Relaxed surfaces of HoPt7Ge2 (I4/mmm)

Miller indices refer to the conventional cell with roughly a = 4.1 Å, c = 20.6 Å. A slab's termination, or an adsorbate's site, needn't be the most stable one. Unless it was free, the lattice is the bulk crystal's, which may come from another functional.

A (001) slab (8 Ge, 4 Ho and 28 Pt atoms), relaxed in r2SCAN with the first 24 atoms held:
40
Lattice="5.7293 0 0 0 5.7293 0 0 0 35.7283" pbc="T T F"
Pt 1.432 1.432 12.204
Pt 4.297 1.432 12.204
Pt 1.432 4.297 12.204
Pt 4.297 4.297 12.204
Ho 0 0 14.3
Pt 2.865 0 14.3
Pt 0 2.865 14.3
Ho 2.865 2.865 14.3
Pt 1.432 1.432 16.395
Pt 4.297 1.432 16.395
Pt 1.432 4.297 16.395
Pt 4.297 4.297 16.395
Ge 2.865 0 17.864
Ge 0 2.865 17.864
Pt 1.432 1.432 19.397
Pt 4.297 1.432 19.397
Pt 1.432 4.297 19.397
Pt 4.297 4.297 19.397
Ge 0 0 20.929
Ge 2.865 2.865 20.929
Pt 1.432 1.432 22.398
Pt 4.297 1.432 22.398
Pt 1.432 4.297 22.398
Pt 4.297 4.297 22.398
Ge 0 0 7.928
Pt 1.473 1.473 9.207
Pt 4.257 1.473 9.207
Pt 1.473 4.257 9.207
Pt 4.257 4.257 9.207
Ge 2.865 0 10.675
Ge 0 2.865 10.675
Pt 0 0 24.483
Ho 2.865 0 24.514
Ho 0 2.865 24.514
Pt 2.865 2.865 24.514
Pt 1.348 1.348 26.573
Pt 4.382 1.348 26.573
Pt 1.348 4.382 26.573
Pt 4.382 4.382 26.573
Ge 2.865 2.865 27.669

A (001) slab (4 Ge, 2 Ho and 14 Pt atoms), relaxed in r2SCAN with the first 10 atoms held:
20
Lattice="4.0512 0 0 0 4.0512 0 0 0 34.1958" pbc="T T F"
Ho 0 0 12.767
Pt 2.026 2.026 12.767
Pt 2.026 0 14.862
Pt 0 2.026 14.862
Ge 2.026 2.026 16.332
Pt 2.026 0 17.864
Pt 0 2.026 17.864
Ge 0 0 19.397
Pt 2.026 0 20.866
Pt 0 2.026 20.866
Pt 2.026 0 7.722
Pt 0 2.026 7.722
Ge 2.026 2.026 9.132
Pt 2.026 0 10.703
Pt 0 2.026 10.703
Pt 0 0 22.962
Ho 2.026 2.026 22.982
Pt 2.026 0 25.075
Pt 0 2.026 25.075
Ge 0 0 26.483

A (118) slab (12 Ge, 6 Ho and 42 Pt atoms), relaxed in r2SCAN:
60
Lattice="5.7293 0 0 2.8647 15.3369 0 0 0 26.7645" pbc="T T F"
Ge 5.713 13.601 8.026
Pt 1.314 0.18 8.071
Pt 4.379 0.175 8.064
Ho 2.844 2.524 8.573
Pt 5.706 2.529 8.633
Pt 5.526 11.214 8.769
Pt 1.382 4.927 9.281
Pt 4.288 4.933 9.292
Ge 2.815 6.946 9.299
Pt 4.297 8.936 9.595
Pt 7.173 9.089 9.559
Ge 2.99 11.051 9.584
Pt 7.22 13.082 9.922
Pt 4.249 13.25 10.019
Pt 2.845 0.342 10.549
Ho 5.698 0.394 10.547
Pt 1.439 2.797 11.175
Pt 4.254 2.8 11.169
Ge 5.716 4.837 11.315
Pt 1.426 6.926 11.447
Pt 4.28 6.9 11.462
Ge 5.741 9.023 11.615
Pt 4.287 11.088 11.823
Pt 7.187 11.072 11.821
Pt 2.854 13.581 12.428
Ho 5.738 13.542 12.455
Pt 1.42 0.678 13.088
Pt 4.286 0.683 13.081
Ge 2.859 2.723 13.235
Pt 1.439 4.82 13.373
Pt 4.291 4.806 13.392
Ge 2.87 6.903 13.529
Pt 4.309 8.948 13.676
Pt 7.173 8.943 13.683
Ho 2.856 11.421 14.31
Pt 5.74 11.382 14.336
Pt 4.307 13.875 14.941
Pt 7.137 13.891 14.944
Ge 5.718 0.603 15.15
Pt 1.449 2.726 15.302
Pt 4.303 2.7 15.318
Ge 5.742 4.789 15.45
Pt 1.475 6.826 15.595
Pt 4.29 6.829 15.589
Ho 5.761 9.232 16.217
Pt 2.884 9.284 16.216
Pt 4.345 11.713 16.746
Pt 7.103 11.881 16.843
Pt 4.285 0.537 17.206
Pt 1.432 0.691 17.17
Ge 5.604 13.912 17.181
Ge 2.915 2.68 17.465
Pt 1.442 4.693 17.473
Pt 4.347 4.699 17.484
Pt 3.068 13.749 17.995
Pt 5.752 7.097 18.131
Ho 2.885 7.102 18.191
Pt 4.415 9.446 18.693
Pt 7.079 9.451 18.701
Ge 2.881 11.362 18.738

A (116) slab (10 Ge, 5 Ho and 35 Pt atoms), relaxed in r2SCAN:
50
Lattice="5.7293 0 0 0 13.3333 0 0 0 24.6116" pbc="T T F"
Pt 1.357 1.646 7.749
Pt 4.373 1.646 7.749
Ge 2.865 12.902 7.761
Pt 0 4.092 7.928
Ho 2.865 4.093 7.872
Ge 2.865 8.666 7.962
Pt 1.495 10.784 8.051
Pt 4.234 10.784 8.051
Pt 1.431 6.603 8.246
Pt 4.299 6.603 8.246
Pt 1.438 13.074 9.861
Pt 4.291 13.074 9.861
Ge 0 11.011 9.976
Ho 0 2.27 10.137
Pt 2.865 2.262 10.134
Pt 1.43 8.876 10.108
Pt 4.299 8.876 10.108
Ge 0 6.794 10.253
Pt 1.455 4.759 10.403
Pt 4.275 4.759 10.403
Pt 1.43 11.215 12.019
Pt 4.3 11.215 12.019
Ge 2.865 9.164 12.156
Pt 0 0.408 12.306
Ho 2.865 0.408 12.306
Pt 1.436 7.075 12.306
Pt 4.293 7.075 12.306
Ge 2.865 4.986 12.455
Pt 1.43 2.935 12.592
Pt 4.3 2.935 12.592
Pt 1.455 9.391 14.209
Pt 4.275 9.391 14.209
Ge 0 7.356 14.359
Pt 1.43 5.274 14.504
Pt 4.299 5.274 14.504
Ho 0 11.88 14.475
Pt 2.865 11.888 14.478
Ge 0 3.139 14.635
Pt 1.438 1.076 14.75
Pt 4.291 1.076 14.75
Pt 1.431 7.547 16.365
Pt 4.299 7.547 16.365
Pt 1.495 3.366 16.56
Pt 4.234 3.366 16.56
Ge 2.865 5.484 16.649
Pt 0 10.058 16.684
Ho 2.865 10.057 16.739
Ge 2.865 1.248 16.851
Pt 1.357 12.504 16.863
Pt 4.373 12.504 16.863

A (114) slab (20 Ge, 10 Ho and 70 Pt atoms), relaxed in r2SCAN:
100
Lattice="5.7293 0 0 0 23.3876 0 0 0 27.8264" pbc="T T F"
Pt 1.496 5.107 8.003
Pt 4.234 5.107 8.003
Ge 2.865 3.06 8.247
Ge 0 14.574 8.379
Pt 1.473 12.685 8.683
Pt 4.256 12.685 8.683
Ho 0 10.162 8.764
Pt 2.865 10.183 8.848
Pt 1.407 1.15 8.866
Pt 4.322 1.15 8.866
Ho 2.865 22.033 8.908
Pt 1.53 7.764 9.035
Pt 4.2 7.764 9.035
Pt 0 22.052 8.954
Pt 1.34 19.631 9.183
Pt 4.389 19.631 9.183
Ge 2.865 17.677 9.55
Ge 0 5.905 9.739
Pt 1.483 15.569 10.068
Pt 4.246 15.569 10.068
Pt 1.422 3.715 10.326
Pt 4.307 3.715 10.326
Ge 2.865 13.46 10.578
Ge 0 1.716 10.827
Pt 1.431 11.369 11.104
Pt 4.299 11.369 11.104
Pt 0 8.835 11.329
Ho 2.865 8.828 11.327
Pt 1.456 23.12 11.306
Pt 4.274 23.12 11.306
Ho 0 20.637 11.457
Pt 2.865 20.615 11.45
Pt 1.443 18.077 11.611
Pt 4.286 18.077 11.611
Pt 1.432 6.312 11.717
Pt 4.297 6.312 11.717
Ge 0 16.091 12.037
Ge 2.865 4.35 12.274
Pt 1.426 14.037 12.555
Pt 4.304 14.037 12.555
Pt 1.431 2.343 12.807
Pt 4.298 2.343 12.807
Ge 0 11.988 13.022
Ge 2.865 0.305 13.276
Pt 1.434 9.999 13.575
Pt 4.295 9.999 13.575
Pt 1.426 21.707 13.775
Pt 4.303 21.707 13.775
Ho 0 7.483 13.913
Pt 2.865 7.483 13.913
Pt 0 19.177 13.913
Ho 2.865 19.177 13.913
Pt 1.426 16.647 14.051
Pt 4.303 16.647 14.051
Pt 1.434 4.967 14.251
Pt 4.295 4.967 14.251
Ge 2.865 14.661 14.55
Ge 0 2.979 14.805
Pt 1.431 12.623 15.019
Pt 4.298 12.623 15.019
Pt 1.426 0.929 15.271
Pt 4.304 0.929 15.271
Ge 2.865 10.617 15.553
Ge 0 22.263 15.789
Pt 1.432 8.654 16.109
Pt 4.297 8.654 16.109
Pt 1.443 20.277 16.215
Pt 4.286 20.277 16.215
Ho 0 17.718 16.369
Pt 2.865 17.739 16.376
Pt 0 6.131 16.497
Ho 2.865 6.139 16.5
Pt 1.456 15.235 16.52
Pt 4.274 15.235 16.52
Pt 1.431 3.598 16.722
Pt 4.299 3.598 16.722
Ge 0 13.25 16.999
Ge 2.865 1.507 17.249
Pt 1.422 11.251 17.501
Pt 4.307 11.251 17.501
Pt 1.483 22.785 17.759
Pt 4.246 22.785 17.759
Ge 0 9.062 18.088
Ge 2.865 20.677 18.276
Pt 1.34 18.724 18.643
Pt 4.389 18.724 18.643
Pt 1.53 7.203 18.791
Pt 4.2 7.203 18.791
Pt 0 16.303 18.873
Ho 2.865 16.321 18.919
Pt 2.865 4.783 18.979
Pt 1.407 13.817 18.96
Pt 4.322 13.817 18.96
Pt 1.473 2.282 19.143
Pt 4.256 2.282 19.143
Ho 0 4.804 19.062
Ge 0 0.392 19.447
Ge 2.865 11.907 19.58
Pt 1.496 9.86 19.823
Pt 4.234 9.86 19.823
